Relaxed structures from a DFT study of these cases:
- W on Ga's site with added H near the interface of amorphous HfO2 on amorphous InGa3Zn2O8
- W on Ga's site near the interface of amorphous HfO2 on amorphous InGa3Zn2O8

They can include metastable forms and reference structures, such as a clean host or a free molecule. Learned potentials proposed many of the starting structures, and made any amorphous part.

A periodic cell (Ga29HHf40In10O160WZn20, charge +2), relaxed in r2SCAN:
261
Lattice="11 0 0 0 11 0 0 0 25.96" pbc="T T T"
Ga 0.852 4.847 0.207
O 0.584 1.323 0.374
Ga 1.798 9.336 0.526
O 4.493 5.733 0.724
O 4.248 10.983 0.658
O 0.583 7.983 0.783
O 3.441 8.451 0.909
Zn 4.727 1.882 0.969
O 10.239 5.807 0.969
In 9.684 2.458 1.074
O 7.65 9.971 1.321
Zn 7.237 0.858 1.695
O 1.801 5.508 1.705
O 7.166 5.86 1.666
Zn 7.072 7.957 1.744
In 9.757 9.86 1.776
O 1.005 10.347 1.901
Zn 5.701 4.565 2.019
Ga 1.363 1.292 2.105
O 6.179 2.607 2.129
Ga 4.482 9.762 2.082
O 3.12 2.02 2.168
O 9.058 7.813 2.246
Ga 0.455 6.771 2.284
O 9.306 0.876 2.442
O 0.57 3.045 2.377
In 3.43 6.783 2.415
Ga 8.866 5.573 2.483
O 8.838 3.697 2.577
Zn 2.597 3.839 2.668
O 5.241 8.069 2.825
O 5.721 0.056 2.974
O 1.637 7.849 3.195
O 4.238 4.881 3.323
O 3.309 10.14 3.466
Zn 7.472 2.832 3.626
O 10.522 5.784 3.578
Zn 3.996 0.995 3.677
Ga 1.454 9.671 3.694
Ga 0.158 4.073 3.885
O 1.135 0.738 4.033
O 10.268 9.67 3.95
O 8.059 6.135 4.178
In 9.025 7.991 4.385
Ga 6.688 10.627 4.445
In 10.037 0.791 4.457
O 1.885 4.348 4.564
Ga 5.442 7.83 4.675
O 7.067 8.872 4.717
O 3.507 6.947 4.757
O 7.954 0.983 4.881
O 10.261 2.908 5.001
O 6.509 3.596 5.089
Ga 3.513 5.091 5.057
O 3.601 1.952 5.252
Ga 7.196 5.226 5.457
O 1.616 9.394 5.587
O 5.791 6.356 5.739
O 5.813 0.235 5.956
In 1.859 1.124 6.002
Ga 2.743 8.055 6.005
Zn 4.959 2.891 6.11
O 9.796 7.854 6.308
O 4.542 8.692 6.306
O 10.773 0.281 6.542
Ga 7.396 1.112 6.703
Zn 0.014 9.281 6.687
Ga 10.459 3.271 6.775
O 3.696 4.599 6.892
O 10.945 5.031 7.02
O 8.185 5.164 7.042
Ga 4.688 10.369 7.09
Ga 9.638 6.314 7.222
O 1.078 2.573 7.343
O 2.991 0.001 7.43
Zn 1.806 5.224 7.414
Zn 5.514 7.25 7.395
O 9.031 2.261 7.474
O 6.229 2.351 7.486
O 2.069 7.24 7.513
O 8.23 10.745 7.729
Ga 9.864 0.574 8.157
In 7.628 3.655 8.444
O 7.119 7.678 8.356
O 5.685 10.433 8.622
O 0.362 9.721 8.693
Ga 7.35 9.452 8.822
Ga 4.202 4.641 8.944
O 4.47 6.602 8.915
Ga 2.146 10.299 8.92
O 9.997 6.936 8.975
Zn 5.433 1.503 9.132
Zn 1.77 2.57 9.064
O 3.798 2.828 9.151
Ga 2.691 7.306 9.314
O 9.424 4.346 9.488
O 2.378 5.351 9.521
O 6.092 4.657 9.607
O 3.398 9.104 9.562
O 7.157 2.16 9.928
O 1.967 0.747 10.01
O 9.981 1.008 9.953
In 6.235 6.794 10.143
Ga 10.631 8.684 10.142
O 8.86 9.451 10.107
W 9.644 5.855 10.441
O 1.292 7.724 10.551
O 6.42 8.947 10.573
Ga 4.772 9.901 10.663
O 4.872 0.721 10.803
O 1.244 3.161 10.84
Ga 8.412 1.251 10.908
O 8.039 6.019 11.137
Zn 0.492 0.421 11.158
H 9.907 7.529 11.222
In 3.346 1.995 11.259
Zn 6.945 3.585 11.355
Ga 1.993 4.835 11.361
O 3.683 4.059 11.608
O 10.898 5.3 11.641
Ga 7.897 9.316 11.698
O 5.195 6.672 11.925
O 0.148 9.597 11.883
O 8.573 2.694 12.017
O 7.738 0.107 12.244
In 10.538 3.105 12.224
O 4.568 9.378 12.403
Ga 1.183 7.992 12.459
Ga 4.785 5.074 12.607
O 2.092 6.219 12.744
O 2.859 0.911 12.949
O 0.011 1.19 12.88
O 6.197 3.985 13.017
O 7.743 8.251 13.12
Zn 5.795 8.086 13.182
O 1.338 3.639 13.426
O 10.709 7.391 13.511
Zn 10.433 10.345 13.529
Zn 3.49 10.185 13.654
O 9.827 4.201 13.912
Hf 0.34 5.514 13.988
O 2.19 8.556 13.996
Hf 1.631 1.823 14.211
Hf 7.347 0.758 14.255
O 4.322 5.248 14.419
Zn 9.019 7.601 14.488
O 5.712 1.985 14.818
Hf 3.267 6.973 14.772
O 8.94 10.636 14.752
O 5.033 7.934 14.953
Hf 5.743 3.99 15.108
O 0.592 10.791 15.072
O 8.478 2.122 15.308
O 6.154 10.566 15.315
O 1.742 5.701 15.423
O 3.308 10.557 15.533
O 3.059 2.419 15.558
O 7.335 5.044 15.614
O 10.124 5.95 15.689
O 0.422 2.165 15.819
Hf 9.154 4.106 15.849
Hf 9.959 0.836 16.132
O 8.023 7.964 16.069
Hf 4.569 0.958 16.214
Hf 1.585 9.456 16.227
Hf 6.199 8.816 16.501
O 2.807 7.735 16.615
O 0.051 8.1 16.729
O 5.41 3.933 17.081
O 10.98 4.104 17.093
Hf 0.703 6.187 17.146
Hf 1.834 2.986 17.214
O 10.154 10.37 17.507
O 5.964 1.186 17.648
O 5.515 7.156 17.573
O 8.443 4.236 17.748
Hf 9.17 8.475 17.745
O 9.519 1.812 17.889
O 3.5 1.852 17.935
Hf 6.857 5.571 17.863
O 4.949 9.706 17.941
O 7.513 9.657 17.941
O 2.141 10.144 17.923
O 2.203 4.821 18.05
Hf 3.714 8.061 18.495
O 1.039 1.798 18.617
O 8.259 6.832 18.648
Hf 5.283 2.818 18.859
Hf 10.066 3.627 18.936
O 10.758 5.754 18.932
O 1.68 7.499 18.985
Hf 10.081 0.403 19.276
Hf 6.424 10.929 19.261
Hf 2.676 0.504 19.387
O 6.102 4.727 19.481
O 10.152 8.433 19.546
O 3.861 6.438 19.706
O 6.929 2.07 19.822
O 4.636 0.929 20.025
Hf 1.793 5.612 19.967
O 3.257 9.413 20.108
O 8.371 10.797 20.134
O 0.78 10.779 20.207
O 0.727 3.905 20.35
O 8.855 4.521 20.275
O 9.855 2.073 20.475
O 4.169 3.44 20.456
Hf 9.47 6.495 20.462
Hf 0.973 8.765 20.536
O 6.14 9.743 20.957
O 2.353 1.613 21.165
Hf 4.743 5.31 21.234
Hf 7.613 3.255 21.302
O 0.418 6.787 21.275
O 8.047 7.681 21.301
Hf 0.543 2.295 21.564
O 2.661 5.591 21.782
Hf 8.116 9.62 21.823
Hf 4.368 9.04 21.892
O 10.273 9.467 21.936
Hf 4.201 2.013 22.035
O 6.644 4.894 22.019
O 5.296 7.179 22.034
O 2.276 8.435 22.17
O 6.218 2.138 22.509
O 9.154 5.723 22.461
O 4.205 10.962 22.528
O 4.238 3.971 22.922
Hf 7.248 6.677 22.945
O 8.692 2.826 22.955
O 0.464 3.49 23.147
Hf 1.613 6.76 23.106
O 0.42 0.939 23.239
O 7.219 8.699 23.498
O 8.674 10.759 23.498
Hf 10.665 10.15 23.752
Hf 9.639 4.399 23.896
O 3.155 1.722 24.037
O 0.287 8.19 23.966
O 4.266 8.922 24.021
Hf 7.089 2.197 24.409
O 3.09 6.357 24.419
O 0.302 5.789 24.541
O 5.784 5.955 24.46
Hf 3.898 10.861 24.559
O 6.044 0.31 24.682
Hf 1.247 2.186 24.678
O 8.485 6.517 24.719
Hf 4.119 4.478 24.809
O 1.89 10.281 24.933
O 8.041 3.89 25.112
Hf 7.481 9.974 25.149
Hf 4.638 7.45 25.344
O 5.412 3.006 25.413
Hf 10.169 7.357 25.418
O 10.664 3.497 25.534
O 2.317 3.815 25.509
O 9.6 9.416 25.527
Zn 7.181 5.458 25.78
O 8.186 1.247 25.872
O 6.288 8.386 25.939

A periodic cell (Ga29HHf40In10O160WZn20, charge +4), relaxed in r2SCAN:
261
Lattice="11 0 0 0 11 0 0 0 25.96" pbc="T T T"
O 6.267 8.442 0.007
Ga 0.867 4.91 0.164
O 0.638 1.453 0.521
Ga 1.808 9.429 0.579
O 4.361 10.976 0.661
O 4.521 5.749 0.79
O 10.285 5.881 0.945
O 0.45 8.19 0.884
O 3.417 8.483 0.93
Zn 4.851 1.869 0.974
In 9.733 2.446 1.077
O 7.742 9.973 1.313
O 1.839 5.628 1.622
Zn 7.317 0.846 1.734
O 7.208 5.857 1.727
Zn 7.119 7.981 1.755
In 9.823 9.825 1.852
O 1.072 10.429 1.983
O 3.235 2.007 2.136
O 6.258 2.655 2.125
Zn 5.707 4.59 2.061
Ga 4.538 9.8 2.11
Ga 1.46 1.345 2.225
Zn 2.706 3.889 2.32
Ga 0.502 6.849 2.273
O 9.05 7.794 2.354
O 9.359 0.888 2.496
O 8.978 3.724 2.547
Ga 8.938 5.608 2.531
In 3.465 6.826 2.482
O 0.851 3.175 2.593
O 5.287 8.111 2.809
O 5.815 0.089 3.009
O 1.704 7.893 3.211
O 4.115 4.814 3.36
O 3.384 10.188 3.508
Zn 7.586 2.907 3.575
O 10.633 5.843 3.574
Zn 4.092 1.049 3.712
Ga 1.525 9.709 3.743
Ga 0.301 4.182 4.037
O 10.327 9.659 4.041
O 1.185 0.78 4.106
O 8.233 6.019 4.302
In 10.101 0.842 4.522
In 9.091 7.938 4.493
Ga 6.779 10.649 4.489
Ga 5.516 7.875 4.653
O 7.144 8.884 4.723
O 3.61 6.948 4.765
O 8.066 0.933 5.008
O 10.323 3.021 5.1
O 6.647 3.504 5.092
O 3.623 2.074 5.222
O 1.735 4.783 5.181
Ga 3.601 5.072 5.165
Ga 7.242 5.146 5.521
O 5.917 6.393 5.642
O 1.663 9.387 5.62
O 5.868 0.254 5.986
In 1.913 1.243 6.045
Ga 2.858 8.096 5.984
Zn 5.104 2.817 6.136
O 4.642 8.704 6.302
O 9.817 7.815 6.463
O 10.824 0.339 6.588
Zn 10.979 9.344 6.597
Zn 1.162 5.732 6.748
Ga 7.476 1.058 6.804
O 4.19 4.48 6.836
Ga 10.428 3.384 6.897
Ga 4.757 10.363 7.115
O 7.894 5.175 7.277
Zn 5.748 7.235 7.322
O 3.059 0.037 7.408
O 1.062 2.642 7.378
O 10.508 5.152 7.431
O 2.103 7.242 7.457
O 6.301 2.257 7.595
Ga 9.088 6.578 7.62
O 9.098 2.298 7.657
O 8.337 10.742 7.875
Ga 9.971 0.613 8.26
O 7.453 7.635 8.268
In 7.611 3.573 8.626
O 5.771 10.353 8.645
Ga 4.27 4.584 8.745
O 4.639 6.658 8.746
O 0.326 9.816 8.672
Ga 2.178 10.247 8.832
Ga 7.431 9.403 8.897
Zn 1.892 2.53 9.018
Zn 5.463 1.432 9.223
O 3.848 2.76 9.225
H 10.86 6.477 9.215
Ga 2.831 7.226 9.227
O 10.023 6.959 9.358
O 3.449 9.047 9.405
O 2.713 5.356 9.603
O 6.005 4.553 9.661
O 2.007 0.626 10
O 9.98 1.004 10.141
O 7.214 1.957 10.084
In 6.241 6.61 10.132
Ga 10.663 8.734 10.063
O 8.759 4.306 10.336
O 8.869 9.383 10.264
O 1.353 7.802 10.425
O 6.369 8.754 10.54
Ga 4.757 9.761 10.625
O 1.271 2.981 10.813
O 0.242 5.27 10.791
O 4.888 0.572 10.875
Ga 8.303 0.78 11.016
Zn 0.645 0.195 11.212
Ga 2.032 4.711 11.203
O 8.128 6.832 11.174
In 3.348 1.851 11.279
W 9.561 5.683 11.3
Zn 7.128 3.282 11.541
In 10.386 2.748 11.8
Ga 7.831 8.796 11.792
O 5.093 6.537 11.874
O 0.062 9.418 11.915
O 3.497 3.818 11.954
Ga 1.206 7.847 12.301
O 4.268 9.159 12.306
O 7.582 10.632 12.296
O 8.423 2.035 12.451
Ga 4.749 4.937 12.571
O 10.481 6.911 12.623
O 2.048 6.098 12.735
O 10.929 1.006 12.812
O 9.489 4.591 12.765
O 2.673 0.809 12.947
O 6.263 4.002 13.01
Zn 5.553 7.974 13.157
O 0.814 3.482 13.413
O 7.497 8.025 13.428
Zn 10.243 10.264 13.492
Zn 3.355 10.089 13.614
Hf 0.35 5.353 13.829
O 1.913 8.385 14.007
Hf 7.285 0.76 14.116
Hf 1.392 1.659 14.216
O 4.312 5.192 14.427
Zn 8.245 6.72 14.66
O 8.823 10.631 14.75
O 5.569 1.942 14.781
Hf 3.15 6.874 14.757
O 4.857 7.905 14.978
Hf 5.752 3.937 15.084
O 0.485 10.853 15.104
O 9.883 5.613 15.184
O 6.044 10.542 15.234
O 8.314 2.124 15.321
O 1.59 5.619 15.392
O 2.813 2.265 15.546
O 7.394 4.993 15.501
O 3.159 10.433 15.492
O 0.056 2.319 15.707
Hf 9.174 3.882 16.043
Hf 9.809 0.801 16.128
Hf 4.515 0.822 16.198
Hf 1.448 9.427 16.237
O 7.802 7.638 16.321
Hf 6.113 8.837 16.453
O 2.622 7.629 16.621
O 10.886 7.95 16.673
O 5.451 4.024 17.058
O 10.979 4.208 17.138
Hf 1.776 2.993 17.185
Hf 0.831 6.227 17.253
O 10.163 10.339 17.487
O 5.93 1.238 17.589
O 5.399 7.239 17.636
O 8.437 4.325 17.768
Hf 6.819 5.71 17.849
Hf 9.091 8.441 17.78
O 7.469 9.709 17.842
O 4.835 9.822 17.763
O 3.47 1.887 17.914
O 9.454 1.88 17.858
O 2.088 10.057 17.927
O 2.244 4.806 18.075
O 0.982 1.753 18.512
Hf 3.641 8.116 18.485
Hf 5.263 2.878 18.808
O 8.219 6.85 18.794
Hf 10.103 3.674 19.026
O 10.77 5.766 18.989
O 1.636 7.48 18.975
Hf 6.439 0.011 19.22
Hf 10.101 0.442 19.234
Hf 2.698 0.498 19.361
O 6.079 4.822 19.451
O 10.134 8.432 19.542
O 3.812 6.508 19.743
O 6.92 2.131 19.775
O 4.649 0.951 19.979
Hf 1.805 5.614 20.036
O 3.284 9.461 20.081
O 8.383 10.825 20.08
O 0.774 10.81 20.203
O 8.883 4.537 20.334
O 0.77 3.869 20.357
O 9.906 2.077 20.46
O 4.199 3.469 20.454
Hf 9.463 6.521 20.536
Hf 0.927 8.793 20.559
O 6.14 9.771 20.877
O 2.381 1.602 21.124
Hf 4.763 5.355 21.229
Hf 7.575 3.283 21.312
O 0.433 6.8 21.314
O 8.06 7.716 21.362
Hf 0.576 2.24 21.597
O 2.677 5.6 21.826
Hf 8.079 9.662 21.801
Hf 4.389 9.07 21.895
O 10.288 9.456 21.928
Hf 4.221 2.043 22.036
O 6.656 4.941 22.016
O 5.292 7.207 22.054
O 2.3 8.469 22.128
O 6.236 2.161 22.503
O 4.263 10.99 22.534
O 9.145 5.773 22.554
O 8.734 2.813 22.901
O 4.273 3.997 22.924
Hf 7.227 6.731 23.011
Hf 1.664 6.814 23.136
O 0.549 3.462 23.161
O 0.435 0.948 23.282
O 7.107 8.788 23.451
O 8.671 10.781 23.458
Hf 10.651 10.165 23.746
Hf 9.716 4.346 23.839
O 3.198 1.756 24.024
O 0.396 8.26 24.022
O 4.227 8.94 24.041
Hf 7.126 2.231 24.416
O 0.3 5.825 24.499
O 5.788 5.985 24.509
O 3.102 6.363 24.464
Hf 3.957 10.89 24.577
O 6.097 0.357 24.688
Hf 1.312 2.165 24.743
Hf 4.167 4.5 24.812
O 8.407 6.786 24.8
O 8.069 3.993 25.009
O 1.926 10.441 25.02
Hf 7.502 9.973 25.144
O 5.463 3.033 25.408
Hf 10.188 7.401 25.409
Hf 4.622 7.488 25.403
O 10.697 3.526 25.537
O 9.601 9.465 25.474
O 2.358 3.827 25.564
Zn 7.251 5.52 25.82
O 8.228 1.325 25.89

A periodic cell (Ga29HHf40In10O160WZn20, charge +2, net moment 2 μB), relaxed in r2SCAN:
261
Lattice="11 0 0 0 11 0 0 0 25.96" pbc="T T T"
Ga 0.855 4.91 0.163
O 0.629 1.447 0.496
Ga 1.813 9.403 0.566
O 4.364 10.958 0.646
O 4.523 5.741 0.76
O 0.499 8.126 0.837
O 10.275 5.869 0.943
O 3.432 8.467 0.914
Zn 4.842 1.859 0.955
In 9.712 2.428 1.063
O 7.719 9.963 1.319
O 1.839 5.607 1.619
Zn 7.305 0.837 1.75
O 7.204 5.847 1.723
Zn 7.118 7.965 1.771
In 9.801 9.819 1.868
O 1.041 10.4 1.951
O 3.219 1.989 2.107
O 6.251 2.628 2.113
Zn 5.714 4.571 2.07
Ga 4.539 9.783 2.103
Ga 1.441 1.327 2.209
Zn 2.695 3.868 2.318
Ga 0.496 6.828 2.268
O 9.061 7.788 2.35
O 9.351 0.879 2.499
O 8.954 3.703 2.526
Ga 8.936 5.582 2.532
In 3.469 6.812 2.468
O 0.844 3.159 2.6
O 5.29 8.094 2.809
O 5.805 0.065 3.017
O 1.701 7.874 3.197
O 4.117 4.799 3.332
O 3.359 10.18 3.47
Zn 7.595 2.866 3.584
O 10.631 5.817 3.567
Zn 4.092 1.035 3.685
Ga 1.504 9.688 3.729
O 10.33 9.637 4.035
O 1.175 0.751 4.077
Ga 0.319 4.168 4.063
O 8.223 6.008 4.29
In 10.098 0.822 4.544
In 9.103 7.913 4.515
Ga 6.773 10.635 4.505
Ga 5.527 7.847 4.662
O 7.151 8.867 4.713
O 3.627 6.931 4.755
O 8.056 0.934 5.006
O 10.31 3.013 5.103
O 6.622 3.514 5.052
Ga 3.621 5.046 5.143
O 3.642 2.034 5.209
O 1.757 4.772 5.184
Ga 7.264 5.124 5.538
O 1.673 9.374 5.607
O 5.936 6.374 5.666
O 5.873 0.237 6.007
In 1.938 1.16 6.018
Ga 2.86 8.07 5.984
Zn 5.133 2.768 6.132
O 4.65 8.678 6.31
O 9.81 7.786 6.497
O 10.836 0.29 6.598
Zn 0.013 9.286 6.644
Ga 7.491 1.04 6.825
O 4.204 4.438 6.804
Ga 10.467 3.336 6.912
Zn 1.286 5.602 6.872
Ga 4.774 10.332 7.143
O 1.143 2.636 7.301
O 7.96 5.123 7.273
Zn 5.744 7.214 7.347
O 3.067 10.994 7.431
O 10.572 5.096 7.488
O 2.098 7.25 7.466
O 6.35 2.273 7.603
O 9.136 2.249 7.666
Ga 9.142 6.522 7.668
O 8.336 10.682 7.865
Ga 9.96 0.547 8.274
O 7.447 7.577 8.303
In 7.717 3.563 8.694
Ga 4.29 4.541 8.696
O 0.349 9.745 8.697
O 5.793 10.335 8.664
O 4.601 6.595 8.75
Zn 1.944 2.297 8.934
Ga 7.451 9.354 8.923
Ga 2.194 10.166 8.852
Zn 5.506 1.419 9.224
O 3.862 2.726 9.239
Ga 2.814 7.199 9.25
H 10.882 6.344 9.28
O 2.592 5.277 9.391
O 10.062 6.843 9.449
O 3.489 8.997 9.426
O 6.031 4.537 9.629
O 2.085 0.543 10.032
O 9.917 0.916 10.143
O 7.213 1.972 10.1
In 6.206 6.588 10.136
Ga 10.711 8.671 10.126
O 8.899 9.236 10.281
O 8.887 4.154 10.519
O 1.389 7.76 10.511
O 1.114 2.832 10.641
O 6.371 8.738 10.565
Ga 4.764 9.748 10.66
O 4.948 0.56 10.9
Ga 1.928 4.471 10.891
Ga 8.268 0.816 11.062
Zn 0.585 0.314 11.161
O 8.029 6.731 11.231
In 3.399 1.817 11.294
O 0.352 5.255 11.3
Zn 7.169 3.383 11.534
W 9.551 5.79 11.469
In 10.277 2.883 11.842
O 5.005 6.566 11.839
Ga 7.837 8.793 11.812
O 3.361 3.855 11.87
O 0.129 9.499 11.923
O 4.262 9.188 12.348
O 7.614 10.611 12.307
Ga 1.225 7.954 12.422
O 8.303 2.028 12.542
Ga 4.583 4.988 12.554
O 10.882 1.098 12.791
O 10.492 7.065 12.816
O 6.114 4.028 12.908
O 2.69 0.848 12.975
O 9.497 4.667 13.018
O 2.167 6.36 12.998
Zn 5.546 7.955 13.154
O 0.894 3.508 13.352
O 7.494 8.027 13.438
Zn 10.252 10.33 13.473
Zn 3.363 10.121 13.671
Hf 0.461 5.402 13.773
Hf 7.302 0.804 14.111
Hf 1.369 1.725 14.181
O 1.898 8.574 14.179
O 4.348 5.242 14.438
Zn 8.398 6.79 14.648
O 5.584 2.01 14.729
Hf 3.15 6.91 14.806
O 8.837 10.667 14.759
Hf 5.844 4.009 14.991
O 4.865 7.965 14.982
O 0.489 10.939 15.118
O 8.296 2.161 15.343
O 7.521 5.031 15.302
O 6.032 10.6 15.263
O 1.69 5.53 15.425
O 10.121 5.749 15.364
O 2.795 2.321 15.528
O 10.981 2.402 15.629
O 3.206 10.517 15.552
Hf 9.236 3.95 15.938
Hf 4.52 0.941 16.141
Hf 9.803 0.851 16.131
Hf 1.441 9.475 16.212
O 7.801 7.661 16.312
Hf 6.113 8.87 16.449
O 2.575 7.656 16.656
O 10.88 8.029 16.671
O 5.559 4.059 16.995
Hf 0.723 6.215 17.121
Hf 1.796 3.052 17.173
O 10.984 4.168 17.168
O 10.188 10.377 17.487
O 5.918 1.257 17.582
O 5.38 7.239 17.595
O 8.449 4.37 17.659
Hf 6.815 5.753 17.833
Hf 9.1 8.486 17.763
O 7.501 9.763 17.813
O 9.44 1.877 17.891
O 3.493 1.971 17.903
O 4.909 9.785 17.89
O 2.148 10.074 17.924
O 2.218 4.862 18.065
O 1.008 1.758 18.464
Hf 3.614 8.151 18.474
Hf 5.288 2.918 18.768
O 8.209 6.895 18.779
O 10.736 5.807 18.936
Hf 10.056 3.678 18.987
O 1.607 7.549 19.008
Hf 6.394 -0.001 19.2
Hf 10.068 0.434 19.248
Hf 2.675 0.534 19.326
O 6.045 4.884 19.415
O 10.109 8.492 19.543
O 3.789 6.541 19.73
O 6.909 2.165 19.765
O 4.63 0.964 19.971
Hf 1.763 5.666 19.969
O 3.246 9.484 20.107
O 8.344 10.84 20.09
O 0.77 10.839 20.191
O 0.717 3.908 20.325
O 8.816 4.56 20.261
O 4.225 3.479 20.43
O 9.883 2.093 20.462
Hf 9.449 6.537 20.492
Hf 0.933 8.818 20.549
O 6.125 9.779 20.899
O 2.361 1.655 21.107
Hf 4.726 5.371 21.2
Hf 7.577 3.291 21.308
O 0.398 6.83 21.299
O 8.053 7.726 21.35
Hf 0.555 2.293 21.581
O 2.638 5.599 21.778
Hf 8.068 9.671 21.805
Hf 4.365 9.079 21.881
O 10.261 9.503 21.925
Hf 4.21 2.049 22.002
O 6.626 4.939 21.988
O 5.284 7.214 22.043
O 2.283 8.47 22.146
O 4.226 -0.001 22.52
O 6.226 2.161 22.491
O 9.125 5.735 22.482
O 8.716 2.833 22.915
O 4.242 4.001 22.901
Hf 7.223 6.715 22.975
Hf 1.641 6.802 23.106
O 0.507 3.491 23.159
O 0.421 0.963 23.267
O 7.157 8.756 23.477
O 8.651 10.8 23.471
Hf 10.635 10.178 23.743
Hf 9.667 4.392 23.869
O 3.172 1.76 24.019
O 0.347 8.252 23.984
O 4.246 8.95 24.031
Hf 7.118 2.207 24.399
O 3.103 6.37 24.426
O 0.298 5.827 24.496
O 5.789 5.972 24.484
Hf 3.934 10.896 24.563
O 6.076 0.343 24.663
Hf 1.286 2.187 24.721
O 8.456 6.637 24.744
Hf 4.157 4.495 24.793
O 8.045 3.947 25.047
O 1.917 10.405 24.999
Hf 7.489 9.978 25.156
O 5.445 3.017 25.38
Hf 10.18 7.399 25.4
Hf 4.628 7.482 25.378
O 10.68 3.528 25.537
O 2.344 3.838 25.541
O 9.582 9.442 25.477
Zn 7.218 5.496 25.819
O 8.212 1.28 25.879
O 6.294 8.401 25.956
